Relaxed structures from a DFT study of La on Ga's site in GaAlAs2 (P-4m2)

They can include metastable forms and reference structures, such as a clean host or a free molecule. Learned potentials proposed many of the starting structures, and made any amorphous part.

A periodic cell (Al12As24Ga11La), relaxed in r2SCAN:
48
Lattice="-4.0142 -8.0284 -5.6691 4.0142 -8.0284 5.6691 -8.0284 4.0142 5.6691" pbc="T T T"
Al -6.118 -5.968 -2.769
Al -2.035 -10.156 -2.723
Al -2.019 -5.852 -2.733
As -2.015 -7.993 -1.5
As -6.062 -8.02 -1.433
As -5.974 -3.965 -1.394
As -1.979 -12.116 -1.345
As -1.965 -3.935 -1.304
Ga -4.01 -7.987 -0.077
Ga -7.966 -3.982 -0.086
Ga 0.029 -4.105 0.077
Ga -3.996 -4.006 0.053
La -11.29 -4.008 0.483
As -3.953 -9.978 1.314
As 0.038 -9.961 1.432
As -8.132 -6.007 1.377
As -4.037 -6.034 1.414
As -8.135 -1.987 1.379
As -4.063 -1.997 1.437
As 0.014 -6.101 1.456
As -0.065 -13.654 1.687
As -0.1 -2.363 1.71
Al -5.969 -9.957 2.674
Al -1.996 -10.014 2.801
Al -6.08 -6.009 2.79
Al -2.023 -6.045 2.838
Al -6.097 -2.002 2.802
Al 2.042 -9.993 2.889
Al 2.042 -6.098 2.891
Al -2.137 -2.076 2.944
As -5.696 -12.038 3.822
As -6.041 -8.028 4.191
As -1.967 -8.046 4.24
As -6.06 -4.011 4.201
As -6.07 0.003 4.226
As 2.205 -8.053 4.34
As -2.075 -4.079 4.308
Ga 0.116 -8.07 5.605
Ga -4.017 -8.022 5.604
Ga -8.039 -4.008 5.648
Ga -4.065 -0.01 5.644
Ga -7.997 -7.924 5.691
Ga -4.075 -4.051 5.68
Ga -0.023 -4.033 5.678
As 0.026 -6.085 7.023
As -4.052 -6.062 7.066
As -4.038 -2.011 7.058
Al -1.986 -6.102 8.368

A periodic cell (Al12As24Ga11La, charge +2), relaxed in r2SCAN:
48
Lattice="-4.0142 -8.0284 -5.6691 4.0142 -8.0284 5.6691 -8.0284 4.0142 5.6691" pbc="T T T"
La -4.013 -8.002 -4.829
Al -6.132 -5.891 -2.769
As -2.05 -8.039 -1.564
As -5.97 -8.031 -1.527
As -2.018 -12.123 -1.394
As -6.049 -3.916 -1.37
As -1.992 -3.934 -1.39
Ga -4.001 -8.044 -0.054
Ga -8.085 -3.998 -0.026
Ga -4.007 -4.004 -0.004
As -8.017 -6.046 1.35
As -3.995 -6.033 1.345
As -4.019 -10.028 1.377
As -0.003 -9.953 1.403
As 0.008 -6.132 1.397
As -8.048 -1.984 1.389
As -4.007 -1.994 1.374
As -0.016 -13.358 1.717
As -0.009 -2.65 1.682
Al -5.998 -6.026 2.746
Al -6.021 -10.062 2.805
Al -2.03 -10.005 2.797
Al -9.946 -6.157 2.844
Al -2.021 -6.048 2.788
Al -6.016 -2.014 2.759
Al -2.107 -2.131 2.886
Al -9.958 -1.878 2.877
As -6.068 -12.033 4.242
As -5.97 -8.012 4.166
As -2.017 -8.022 4.224
As -6.007 -4.025 4.158
As -5.978 -0.023 4.167
As 2.04 -8.022 4.265
As -2.04 -4.11 4.289
Ga -7.982 -7.865 5.495
Ga -8.013 -4.028 5.528
Ga -7.971 -0.174 5.523
Ga -4.009 -8.012 5.644
Ga 0.002 -8.009 5.601
Ga -4.001 -0.033 5.61
Ga -4.061 -4.04 5.666
Ga -0.019 -4.022 5.68
As -4.001 -2.019 7.042
As -4.026 -6.034 7.072
As -0.024 -6.027 7.083
Al -6.003 -5.964 8.488
Al -2.034 -5.99 8.498
Al -5.989 -2.058 8.472

A periodic cell (Al12As24Ga11La, charge -2), relaxed in r2SCAN:
48
Lattice="-4.0142 -8.0284 -5.6691 4.0142 -8.0284 5.6691 -8.0284 4.0142 5.6691" pbc="T T T"
Al -5.912 -6.293 -2.868
Al -2.04 -10.058 -2.811
As -2.044 -7.99 -1.475
As -2.021 -12.114 -1.435
As -5.992 -4.154 -1.442
As -1.896 -3.942 -1.358
As -6.087 -8.128 -1.301
Ga -4.018 -8.05 0.011
Ga -0.046 -7.881 -0.042
Ga -7.961 -4.082 -0.009
Ga -3.973 -4.017 -0.033
La -0.283 -15.278 0.196
As -0.026 -9.899 1.264
As -3.983 -10.073 1.399
As -4.005 -6.015 1.403
As -0.053 -5.91 1.365
As -8.002 -2.051 1.413
As -3.996 -2.05 1.442
As -8.059 -6.055 1.465
As 0.016 -1.893 1.465
As 0.082 -13.046 1.911
Al -5.971 -10.165 2.841
Al -1.96 -10.159 2.805
Al -2.015 -6.07 2.838
Al 1.901 -6.092 2.795
Al -6.009 -6.02 2.793
Al -5.996 -2.01 2.844
Al -1.957 -2.022 2.857
Al -9.948 -1.899 2.88
As 1.73 -8.134 4.031
As -5.953 -8.056 4.127
As -2.045 -8.12 4.209
As -2.031 -4.066 4.248
As -6.031 -4.022 4.237
As -5.948 -12.121 4.274
As -5.982 -0.011 4.282
Ga -7.948 -7.824 5.493
Ga -4.009 -8.078 5.653
Ga -0.056 -8.101 5.652
Ga -4.028 -4.081 5.689
Ga -0.01 -4.074 5.685
Ga -7.964 0.17 5.738
Ga -4.02 -0.099 5.8
As -4 -6.086 7.094
As 0.042 -6.091 7.068
As -4.046 -2.128 7.191
Al -6.093 -6.116 8.381
Al -1.942 -6.046 8.518

A periodic cell (Al12As24Ga11La, charge -2, atomic moments summing to 0.8 μB), relaxed in r2SCAN:
48
Lattice="-4.0142 -8.0284 -5.6691 4.0142 -8.0284 5.6691 -8.0284 4.0142 5.6691" pbc="T T T"
Al -2.027 -10.069 -2.809
Al -6.074 -6.067 -2.703
Al -1.941 -5.956 -2.683
As -2.039 -12.107 -1.456
As -6.031 -8.095 -1.388
As -1.995 -8.04 -1.437
As -6.093 -4.01 -1.344
As -1.909 -3.928 -1.342
Ga -3.99 -8.046 -0.006
Ga -3.998 -4.023 -0.039
Ga -8.004 -8.078 0.067
Ga -8.077 -3.997 0.058
La -0.23 -15.352 0.295
As -0.009 -10.064 1.255
As -0.025 -5.984 1.349
As -3.991 -10.071 1.373
As -8.042 -6.033 1.448
As -3.996 -6.016 1.374
As -4.012 -2.043 1.416
As -8.064 -1.983 1.452
As 0.022 -1.995 1.466
As 0.001 -13.162 2.114
Al -5.969 -10.098 2.82
Al -1.97 -10.111 2.783
Al -2.001 -6.055 2.808
Al 1.933 -6.076 2.785
Al -5.987 -6.002 2.787
Al -6.016 -2.007 2.827
Al -1.979 -2.043 2.829
As 1.819 -8.132 4.022
As -5.939 -8.02 4.139
As -5.967 -12.088 4.203
As -2.013 -8.086 4.189
As -2.024 -4.061 4.232
As -6.019 -4.015 4.222
As -5.975 -0.009 4.253
Ga -7.973 -8.11 5.52
Ga -0.01 -8.097 5.619
Ga -3.992 -8.046 5.629
Ga -8.021 -3.984 5.656
Ga -4.019 -4.041 5.667
Ga -0.007 -4.048 5.651
Ga -7.955 0.088 5.716
As 0.045 -6.077 7.047
As -3.99 -6.057 7.06
As -4.024 -2.071 7.133
Al -6.07 -6.117 8.373
Al -1.954 -6.045 8.485

A periodic cell (Al12As24Ga11La, charge -4), relaxed in r2SCAN:
48
Lattice="-4.0142 -8.0284 -5.6691 4.0142 -8.0284 5.6691 -8.0284 4.0142 5.6691" pbc="T T T"
Al -1.967 -10.053 -2.742
Al -2.021 -5.921 -2.726
Al -6.078 -5.845 -2.708
As -5.978 -8.002 -1.505
As -2.022 -12.081 -1.417
As -1.97 -7.988 -1.424
As -1.998 -3.856 -1.406
As -6.084 -3.889 -1.285
Ga -4.011 -12.012 0.037
Ga -7.957 -8.005 -0.03
Ga -3.978 -8.039 0.005
Ga -4.012 -4 0.038
Ga -8.104 -3.967 0.073
Ga -0.047 -8.072 0.178
As -0.16 -10.263 1.154
As -0.091 -5.912 1.292
As -4.017 -10.025 1.445
As -3.981 -6.009 1.422
As -8.01 -6.014 1.455
As -4.084 -2.12 1.535
As -8.065 -1.956 1.483
As 0.051 -2.155 1.594
As -0.015 -13.307 1.842
Al -1.92 -9.995 2.796
Al -6.016 -10.07 2.931
Al -5.974 -5.959 2.852
Al -1.96 -6.033 2.868
Al -6.067 -2.067 2.909
Al -2.025 -2.096 2.869
As 2.018 -8.025 3.584
As -5.815 -7.966 4.198
As -5.985 0.035 4.22
As -1.78 -8.045 4.287
As -2.048 -4.049 4.323
As -6.087 -12.06 4.36
As -6.089 -4.018 4.353
Ga -7.872 -9.089 4.971
Ga -8.017 0.108 5.62
Ga 0.382 -8.119 5.712
Ga -3.815 -8.015 5.654
Ga -4.057 -4.021 5.754
La 3.38 -7.689 6.004
As -4.003 -6.065 7.111
As 0.021 -5.959 7.094
As -3.978 -1.942 7.08
Al -6.222 -6.095 8.213
Al -6.112 -1.878 8.312
Al -1.96 -5.929 8.527

A periodic cell (Al12As24Ga11La, charge -4, atomic moments summing to 0.7 μB), relaxed in r2SCAN:
48
Lattice="-4.0142 -8.0284 -5.6691 4.0142 -8.0284 5.6691 -8.0284 4.0142 5.6691" pbc="T T T"
Al -2.042 -10.011 -2.784
Al -6.003 -5.962 -2.766
Al -2.015 -5.985 -2.731
As -2.06 -12.103 -1.483
As -5.977 -8.018 -1.418
As -1.921 -8.018 -1.371
As -2.016 -3.889 -1.441
As -5.972 -3.99 -1.314
Ga -7.949 -8.003 0.029
Ga -3.947 -8.024 0.013
Ga -0.022 -3.754 -0.021
Ga -3.993 -12.047 0.05
Ga -7.95 -3.986 0.109
Ga -3.963 -4 0.093
Ga 0.041 -8.105 0.264
As -0.132 -10.387 1.214
As -0.102 -5.811 1.217
As -3.968 -10.018 1.442
As 0.012 -1.836 1.441
As -7.999 -6.021 1.506
As -3.962 -6.036 1.472
As -8.031 -1.961 1.515
As 0.005 -14.153 1.574
As -4.059 -2.097 1.6
Al -5.945 -10.062 2.918
Al -1.929 -10.052 2.863
Al -1.908 -6.07 2.877
Al -5.968 -6.012 2.913
Al -1.954 -2.045 2.866
Al -6.052 -2.03 2.971
As 1.091 -8.034 3.197
As -5.882 -12.021 4.336
As -1.845 -8.073 4.335
As -5.944 -8.038 4.279
As -1.982 -4.051 4.287
As -5.982 0.053 4.288
As -6.046 -4.032 4.372
La 3.321 -7.876 5.003
Ga -8.049 -8.406 5.536
Ga -3.885 -8.024 5.673
Ga -3.979 -4.019 5.719
Ga 0.4 -8.125 5.791
As -3.945 -6.031 7.137
As 0.03 -5.998 7.127
As -3.947 -1.985 7.125
Al -6.135 -6.154 8.216
Al -6.11 -1.875 8.235
Al -1.906 -5.941 8.574

A periodic cell (Al12As24Ga11La, charge -3, atomic moments summing to 0.4 μB), relaxed in r2SCAN:
48
Lattice="-4.0142 -8.0284 -5.6691 4.0142 -8.0284 5.6691 -8.0284 4.0142 5.6691" pbc="T T T"
La -4.621 -7.7 -5.22
Al -6.047 -5.861 -2.676
Al -2 -5.933 -2.724
As -5.973 -8.012 -1.463
As -2 -12.085 -1.408
As -1.955 -7.998 -1.427
As -1.969 -3.877 -1.4
As -6.087 -3.877 -1.3
Ga -3.983 -12.024 0.019
Ga -7.979 -8.027 -0.004
Ga -3.954 -8.031 0.009
Ga -3.995 -3.976 0.006
Ga -0.004 -8.06 0.121
Ga -8.113 -3.966 0.058
As -0.109 -10.222 1.157
As -0.053 -5.947 1.312
As -4.001 -10.035 1.426
As -8.005 -6.014 1.439
As -3.984 -5.986 1.403
As -8.052 -1.956 1.474
As -3.986 -2.02 1.451
As 0.092 -2.191 1.606
As 0 -13.276 1.871
Al 1.817 -10.09 2.606
Al -1.91 -10.002 2.769
Al -5.978 -5.966 2.829
Al -1.973 -6.013 2.832
Al -5.987 -10.084 2.901
Al -9.961 -6.051 2.934
Al -1.972 -2.088 2.89
Al -6.008 -2.015 2.85
As 1.862 -8.048 3.807
As -5.886 -7.979 4.173
As -5.98 0.03 4.225
As -6.103 -12.061 4.345
As -1.941 -8.029 4.25
As -2.029 -4.054 4.312
As -6.044 -3.992 4.28
Ga -7.898 -9.137 4.991
Ga 0.136 -8.04 5.608
Ga -8.003 0.072 5.643
Ga -3.942 -8.003 5.663
Ga -4.042 -4.019 5.719
As -4.018 -6.033 7.119
As 0.055 -5.993 7.086
As -3.986 -1.983 7.103
Al -6.1 -1.925 8.382
Al -1.961 -5.949 8.527

A periodic cell (Al12As24Ga11La, charge -1, atomic moments summing to 0.4 μB), relaxed in r2SCAN:
48
Lattice="-4.0142 -8.0284 -5.6691 4.0142 -8.0284 5.6691 -8.0284 4.0142 5.6691" pbc="T T T"
Al -1.982 -10.069 -2.787
Al -6.02 -6.079 -2.786
As -2.007 -8.001 -1.461
As -2.009 -12.108 -1.42
As -6.018 -8.069 -1.392
As -6.018 -4.038 -1.382
As -1.923 -3.925 -1.359
Ga -3.99 -8.034 -0.007
Ga -7.997 -4.032 0.022
Ga -3.98 -4.013 -0.008
Ga -8 -8.085 0.057
La -0.214 -15.622 0.167
As -0.024 -9.951 1.312
As -3.989 -10.047 1.386
As -8.037 -6.045 1.438
As -4.009 -6.023 1.409
As -0.052 -5.952 1.357
As -8.017 -2.011 1.429
As -3.992 -2.035 1.438
As 0.05 -2.065 1.532
As 0.054 -13.347 1.847
Al -5.974 -10.112 2.814
Al -1.991 -10.086 2.816
Al -6.012 -6.028 2.811
Al -2.016 -6.048 2.833
Al 1.92 -6.037 2.763
Al -5.998 -2.01 2.841
Al -1.967 -2.038 2.858
Al -9.936 -1.903 2.927
As 1.683 -8.073 3.997
As -5.9 -12.101 4.197
As -6.004 -8.058 4.18
As -2.069 -8.077 4.226
As -6.022 -4.024 4.237
As -2.035 -4.054 4.259
As -5.978 -0.008 4.263
Ga -0.078 -8.089 5.647
Ga -8.001 -7.897 5.579
Ga -8.042 -3.929 5.647
Ga -4.038 -8.048 5.66
Ga -4.026 -4.057 5.684
Ga -0.006 -4.048 5.67
Ga -7.971 0.09 5.701
As 0.041 -6.074 7.046
As -3.997 -6.059 7.097
As -4.03 -2.074 7.138
Al -6.064 -6.07 8.408
Al -1.944 -6.052 8.494

A periodic cell (Al12As24Ga11La, charge +1, atomic moments summing to 0.6 μB), relaxed in r2SCAN:
48
Lattice="-4.0142 -8.0284 -5.6691 4.0142 -8.0284 5.6691 -8.0284 4.0142 5.6691" pbc="T T T"
Al -6.121 -5.961 -2.782
Al -1.961 -10.177 -2.721
Al -1.959 -5.855 -2.729
As -6.036 -8.022 -1.454
As -2.019 -8.008 -1.51
As -5.998 -3.953 -1.397
As -1.977 -12.134 -1.331
As -1.969 -3.924 -1.314
Ga -4.007 -8.006 -0.068
Ga -8.016 -3.981 -0.088
Ga -4.005 -4.001 0.038
La -11.451 -4.023 0.641
As -3.974 -9.995 1.333
As 0.038 -9.951 1.437
As -8.106 -6.013 1.36
As -4.026 -6.032 1.388
As -8.111 -1.981 1.373
As -4.057 -1.989 1.414
As 0.024 -6.118 1.453
As -0.028 -13.531 1.733
As -0.051 -2.525 1.764
Al -5.985 -9.981 2.704
Al -2.006 -10.013 2.793
Al -6.059 -6.006 2.767
Al -2.024 -6.044 2.814
Al -6.079 -2.006 2.787
Al -2.137 -2.073 2.913
As -5.851 -12.026 3.956
As -6.018 -8.014 4.172
As -1.986 -8.038 4.229
As -6.042 -4.014 4.184
As -6.041 -0.004 4.202
As -2.058 -4.085 4.292
As 2.175 -8.047 4.369
Ga -4.019 -8.014 5.605
Ga 0.07 -8.043 5.599
Ga -7.969 -7.899 5.637
Ga -8.019 -4.014 5.617
Ga -4.05 -0.019 5.632
Ga -4.067 -4.041 5.667
Ga -0.026 -4.028 5.678
Ga -7.98 -0.127 5.671
As 0.008 -6.064 7.042
As -4.04 -6.051 7.059
As -4.029 -2.013 7.051
Al -2 -6.063 8.402
Al -5.973 -5.961 8.548
Al -5.971 -2.088 8.554

A periodic cell (Al12As24Ga11La, charge +2), relaxed in HSE06:
48
Lattice="-4.0142 -8.0284 -5.6691 4.0142 -8.0284 5.6691 -8.0284 4.0142 5.6691" pbc="T T T"
La -3.998 -8.006 -4.806
Al -6.13 -5.903 -2.782
As -2.057 -8.036 -1.568
As -5.963 -8.029 -1.527
As -2.033 -12.125 -1.407
As -6.043 -3.929 -1.375
As -2.004 -3.93 -1.398
Ga -3.999 -8.044 -0.051
Ga -8.091 -3.999 -0.039
Ga -4.009 -4.009 0.004
As -8.016 -6.04 1.346
As -4.021 -10.023 1.386
As -0.001 -9.955 1.405
As 0.009 -6.128 1.408
As -3.999 -6.037 1.356
As -8.04 -1.988 1.38
As -4.011 -1.988 1.369
As -0.011 -13.349 1.707
As -0.013 -2.669 1.673
Al -6.023 -10.072 2.811
Al -2.03 -10.011 2.801
Al -9.95 -6.149 2.836
Al -6.004 -6.024 2.754
Al -2.023 -6.046 2.797
Al -6.016 -2.017 2.765
Al -2.108 -2.118 2.88
Al -9.952 -1.881 2.87
As -5.972 -8.018 4.16
As -2.024 -8.027 4.227
As -6.003 -4.024 4.168
As -5.969 -0.018 4.16
As -6.095 -12.033 4.255
As 2.074 -8.026 4.29
As -2.035 -4.098 4.285
Ga -7.991 -7.857 5.479
Ga -8.02 -4.021 5.525
Ga -7.975 -0.186 5.502
Ga -4.019 -8.009 5.645
Ga 0.009 -8.012 5.588
Ga -3.993 -0.028 5.608
Ga -4.055 -4.035 5.673
Ga -0.021 -4.016 5.686
As -4 -2.013 7.048
As -4.023 -6.032 7.08
As -0.026 -6.036 7.071
Al -6.002 -5.952 8.493
Al -2.027 -5.979 8.5
Al -5.985 -2.074 8.48

A periodic cell (Al12As24Ga11La, charge +1, net moment 1 μB), relaxed in HSE06:
48
Lattice="-4.0142 -8.0284 -5.6691 4.0142 -8.0284 5.6691 -8.0284 4.0142 5.6691" pbc="T T T"
La -3.825 -8.072 -5.068
Al -6.1 -5.941 -2.775
As -5.993 -8.021 -1.47
As -2.016 -8.016 -1.514
As -1.986 -12.118 -1.369
As -6.019 -3.953 -1.378
As -1.977 -3.938 -1.364
Ga -4.02 -12.039 0.014
Ga -3.987 -8.018 -0.045
Ga -8.04 -3.982 -0.022
Ga -3.997 -4.013 0.019
As -3.983 -10.004 1.37
As 0.012 -9.962 1.399
As 0.013 -6.098 1.414
As -8.032 -6.021 1.377
As -4.003 -6.03 1.391
As -8.046 -1.979 1.4
As -4.018 -1.994 1.398
As 0.004 -13.508 1.718
As -0.007 -2.616 1.787
Al -5.988 -10.011 2.765
Al -2.001 -10.02 2.81
Al -6.013 -6.01 2.792
Al -2.009 -6.033 2.817
Al -6.024 -2.006 2.798
Al -9.937 -6.121 2.913
Al -2.114 -2.082 2.917
Al -9.959 -1.889 2.904
As -5.931 -12.026 4.102
As -5.992 -8.016 4.189
As -2.009 -8.03 4.226
As 2.043 -8.038 4.249
As -6.012 -4.01 4.201
As -5.991 0.002 4.196
As -2.045 -4.08 4.302
Ga -4.01 -8.011 5.643
Ga 0.017 -8.032 5.608
Ga -7.979 -7.897 5.594
Ga -8.015 -4.012 5.603
Ga -7.976 -0.13 5.598
Ga -4.008 -0.011 5.638
Ga -4.053 -4.036 5.695
As 0.015 -6.046 7.05
As -4.021 -6.041 7.087
As -4.006 -2.003 7.064
Al -1.984 -6.023 8.447
Al -6.012 -5.99 8.496
Al -5.996 -2.045 8.497

A periodic cell (Al12As24Ga11La), relaxed in HSE06:
48
Lattice="-4.0142 -8.0284 -5.6691 4.0142 -8.0284 5.6691 -8.0284 4.0142 5.6691" pbc="T T T"
La -4.005 -8.003 -5.571
Al -6.05 -5.957 -2.751
As -1.986 -12.111 -1.393
As -6.001 -8.024 -1.426
As -1.97 -8.01 -1.447
As -5.99 -3.964 -1.358
As -1.96 -3.937 -1.358
Ga -8.002 -8.037 0.01
Ga -3.97 -8.006 -0.032
Ga -7.971 -3.991 0.041
Ga -3.975 -4.003 0.031
As -3.965 -10.01 1.358
As -0.022 -10.018 1.371
As -8.015 -6.027 1.431
As -4.001 -6.024 1.419
As -0.026 -6.035 1.376
As -8.021 -1.984 1.447
As -3.991 -1.992 1.432
As 0.032 -13.697 1.701
As 0.02 -2.319 1.696
Al 1.963 -10.066 2.775
Al -5.953 -10.008 2.763
Al -2.001 -10.036 2.829
Al -6.004 -6.028 2.84
Al -2.004 -6.027 2.837
Al -5.997 -2.001 2.845
Al -9.967 -6.078 2.924
Al -2.043 -2.067 2.927
Al -9.963 -1.918 2.932
As -5.745 -12.046 4.04
As 1.788 -8.042 4.042
As -6.025 -8.047 4.237
As -2.053 -8.037 4.238
As -6.006 -4.017 4.24
As -5.988 0.009 4.249
As -2.044 -4.067 4.305
Ga -0.042 -8.052 5.623
Ga -8.027 -7.99 5.659
Ga -4.032 -8.027 5.668
Ga -8.009 -4.01 5.662
Ga -4.034 -4.044 5.711
Ga 0.004 -4.027 5.669
Ga -7.99 -0.022 5.677
As 0.059 -6.063 7.046
As -4.013 -6.047 7.115
As -4.006 -2.016 7.101
Al -1.936 -6.062 8.441
Al -6.063 -1.997 8.44

A periodic cell (Al12As24Ga11La, charge -2), relaxed in HSE06:
48
Lattice="-4.0142 -8.0284 -5.6691 4.0142 -8.0284 5.6691 -8.0284 4.0142 5.6691" pbc="T T T"
Al -2.024 -10.066 -2.806
Al -6.076 -6.066 -2.704
Al -1.942 -5.958 -2.694
As -2.037 -12.107 -1.455
As -6.025 -8.096 -1.389
As -1.993 -8.037 -1.44
As -1.907 -3.93 -1.352
As -6.089 -4.011 -1.345
Ga -3.984 -8.04 -0.008
Ga -3.993 -4.016 -0.049
Ga -8.006 -8.075 0.06
Ga -8.075 -3.999 0.054
La -0.222 -15.392 0.278
As -0.013 -10.078 1.254
As -3.994 -10.059 1.38
As -8.042 -6.036 1.447
As -3.994 -6.007 1.37
As -0.027 -5.984 1.353
As -8.058 -1.982 1.447
As -4.005 -2.044 1.422
As 0.034 -1.99 1.462
As -0.003 -13.189 2.09
Al -5.973 -10.104 2.831
Al -1.969 -10.114 2.784
Al -2.004 -6.056 2.814
Al 1.935 -6.076 2.792
Al -5.986 -5.997 2.789
Al -6.015 -2.001 2.83
Al -1.965 -2.041 2.824
As 1.814 -8.132 4.024
As -5.945 -8.021 4.137
As -5.976 -12.092 4.214
As -2.02 -8.091 4.194
As -2.032 -4.056 4.236
As -6.022 -4.011 4.227
As -5.98 0.001 4.253
Ga -7.977 -8.117 5.513
Ga -0.013 -8.1 5.621
Ga -3.999 -8.037 5.633
Ga -8.028 -3.991 5.664
Ga -4.023 -4.039 5.675
Ga -0.009 -4.04 5.654
Ga -7.959 0.09 5.716
As 0.05 -6.078 7.038
As -3.989 -6.051 7.076
As -4.023 -2.061 7.137
Al -6.076 -6.117 8.375
Al -1.945 -6.035 8.486

A periodic cell (Al12As24Ga11La, charge -4), relaxed in HSE06:
48
Lattice="-4.0142 -8.0284 -5.6691 4.0142 -8.0284 5.6691 -8.0284 4.0142 5.6691" pbc="T T T"
Al -1.953 -10.048 -2.741
Al -6.079 -5.851 -2.715
Al -2.027 -5.918 -2.723
As -5.976 -8.003 -1.503
As -2.021 -12.066 -1.408
As -1.967 -7.985 -1.418
As -2.009 -3.848 -1.407
As -6.089 -3.891 -1.292
Ga -4.01 -12.008 0.044
Ga -7.953 -8.006 -0.03
Ga -3.977 -8.038 0.007
Ga -4.021 -4.01 0.034
Ga -8.109 -3.963 0.07
Ga -0.053 -8.081 0.187
As -0.177 -10.289 1.127
As -0.09 -5.916 1.296
As -8.002 -6.012 1.448
As -3.976 -6.015 1.43
As -4.007 -10.018 1.451
As -4.097 -2.129 1.536
As -8.074 -1.95 1.483
As 0.06 -2.162 1.6
As -0.017 -13.3 1.839
Al 1.788 -10.115 2.525
Al -1.907 -9.994 2.796
Al -6.009 -10.068 2.929
Al -5.974 -5.952 2.852
Al -1.957 -6.03 2.878
Al -6.078 -2.076 2.913
Al -2.029 -2.086 2.858
As 2.005 -8.026 3.574
As -5.812 -7.961 4.199
As -5.981 0.027 4.219
As -1.764 -8.043 4.293
As -2.043 -4.037 4.324
As -6.1 -12.055 4.358
As -6.094 -4.02 4.367
Ga -7.876 -9.079 4.968
Ga -8.02 0.104 5.616
Ga 0.398 -8.131 5.723
Ga -3.81 -8.014 5.65
Ga -4.054 -4.019 5.759
La 3.398 -7.689 5.991
As -4.006 -6.066 7.115
As 0.018 -5.969 7.09
As -3.975 -1.941 7.088
Al -6.109 -1.865 8.317
Al -1.959 -5.931 8.529

A periodic cell (Al12As24Ga11La, charge -3, net moment 1 μB), relaxed in HSE06:
48
Lattice="-4.0142 -8.0284 -5.6691 4.0142 -8.0284 5.6691 -8.0284 4.0142 5.6691" pbc="T T T"
La -4.589 -7.702 -5.219
Al -6.047 -5.871 -2.678
Al -2.009 -5.932 -2.726
As -5.974 -8.018 -1.463
As -1.994 -12.066 -1.394
As -1.961 -7.993 -1.423
As -1.981 -3.876 -1.399
As -6.092 -3.878 -1.308
Ga -3.985 -12.022 0.026
Ga -7.973 -8.03 -0.002
Ga -3.961 -8.035 0.01
Ga -4.006 -3.978 0.006
Ga -0.013 -8.065 0.123
Ga -8.121 -3.964 0.05
As -0.115 -10.247 1.128
As -0.049 -5.949 1.315
As -3.995 -10.033 1.433
As -7.997 -6.011 1.43
As -3.982 -5.991 1.404
As -8.06 -1.958 1.474
As -3.986 -2.015 1.45
As 0.107 -2.197 1.609
As -0.005 -13.266 1.87
Al 1.803 -10.101 2.593
Al 1.928 -5.928 2.73
Al -1.897 -10.004 2.762
Al -5.977 -5.957 2.827
Al -1.972 -6.005 2.835
Al -6.013 -2.022 2.845
Al -5.984 -10.081 2.901
Al -9.946 -6.042 2.935
Al -1.967 -2.081 2.88
As 1.852 -8.054 3.809
As -5.88 -7.972 4.172
As -1.941 -8.026 4.243
As -5.975 0.02 4.224
As -6.118 -12.058 4.339
As -6.048 -3.99 4.29
As -2.029 -4.046 4.316
Ga -7.896 -9.124 4.992
Ga 0.132 -8.042 5.612
Ga -8.004 0.069 5.635
Ga -3.939 -8.004 5.669
Ga -4.042 -4.02 5.726
As -4.016 -6.035 7.128
As 0.059 -6.005 7.084
As -3.99 -1.983 7.114
Al -1.954 -5.952 8.53

A periodic cell (Al12As24Ga11La, charge -1, net moment 1 μB), relaxed in HSE06:
48
Lattice="-4.0142 -8.0284 -5.6691 4.0142 -8.0284 5.6691 -8.0284 4.0142 5.6691" pbc="T T T"
Al -6.036 -6.047 -2.768
As -2.004 -8.011 -1.453
As -2.016 -12.107 -1.424
As -6.015 -8.063 -1.409
As -6.019 -4.018 -1.376
As -1.926 -3.936 -1.365
Ga -3.993 -8.027 -0.009
Ga -7.992 -4.024 0.035
Ga -3.978 -4.015 -0.01
La -0.235 -15.604 0.148
Ga -7.993 -8.071 0.052
As -0.026 -9.955 1.32
As -3.988 -10.044 1.382
As -8.023 -6.04 1.441
As -4.008 -6.02 1.411
As -0.054 -5.959 1.361
As -8.022 -2.008 1.441
As -3.993 -2.034 1.435
As 0.053 -2.082 1.538
As 0.038 -13.364 1.844
Al -5.973 -10.103 2.812
Al -1.989 -10.079 2.815
Al -6.007 -6.032 2.82
Al -2.016 -6.045 2.837
Al 1.926 -6.03 2.757
Al -5.997 -2.017 2.84
Al -9.998 -6.058 2.882
Al -1.971 -2.044 2.857
Al -9.954 -1.919 2.925
As 1.687 -8.074 3.982
As -5.886 -12.102 4.189
As -6.01 -8.061 4.192
As -2.068 -8.069 4.226
As -6.023 -4.026 4.24
As -2.036 -4.054 4.265
As -5.972 -0.016 4.259
Ga -0.073 -8.091 5.643
Ga -8.014 -7.901 5.582
Ga -4.039 -8.05 5.664
Ga -4.031 -4.055 5.689
Ga -0.006 -4.047 5.67
Ga -8.039 -3.934 5.65
Ga -7.965 0.076 5.693
As 0.045 -6.076 7.047
As -3.992 -6.058 7.096
As -4.024 -2.063 7.13
Al -6.064 -6.083 8.403
Al -1.939 -6.063 8.49

A periodic cell (Al12As24Ga11La, charge +2), relaxed in DD-RSH-CAM:
48
Lattice="-4.0142 -8.0284 -5.6691 4.0142 -8.0284 5.6691 -8.0284 4.0142 5.6691" pbc="T T T"
La -3.998 -8.007 -4.773
Al -6.132 -5.905 -2.786
As -2.062 -8.037 -1.578
As -5.96 -8.029 -1.536
As -2.035 -12.126 -1.414
As -6.046 -3.929 -1.381
As -2.005 -3.928 -1.405
Ga -3.999 -8.046 -0.049
Ga -8.099 -4.001 -0.041
Ga -4.011 -4.009 0.003
As -8.015 -6.041 1.349
As -4.023 -10.025 1.395
As 0.001 -9.952 1.411
As 0.011 -6.132 1.416
As -3.998 -6.037 1.36
As -8.04 -1.99 1.384
As -4.011 -1.987 1.371
As -0.013 -13.34 1.712
As -0.016 -2.68 1.677
Al -6.026 -10.076 2.814
Al -2.028 -10.011 2.8
Al -9.951 -6.148 2.832
Al -6.003 -6.023 2.753
Al -2.022 -6.046 2.796
Al -6.015 -2.017 2.763
Al -2.109 -2.116 2.877
Al -9.953 -1.882 2.867
As -5.967 -8.019 4.15
As -2.02 -8.027 4.221
As -6.003 -4.023 4.161
As -5.964 -0.016 4.151
As -6.117 -12.033 4.262
As 2.095 -8.025 4.297
As -2.036 -4.098 4.279
Ga -7.988 -7.853 5.472
Ga -8.024 -4.021 5.521
Ga -7.972 -0.193 5.495
Ga -4.016 -8.009 5.645
Ga 0.015 -8.01 5.587
Ga -3.989 -0.028 5.605
Ga -4.057 -4.034 5.673
Ga -0.021 -4.016 5.687
As -4.023 -6.032 7.086
As -0.031 -6.036 7.077
As -3.999 -2.011 7.052
Al -2.03 -5.976 8.503
Al -6.001 -5.948 8.496
Al -5.981 -2.076 8.482
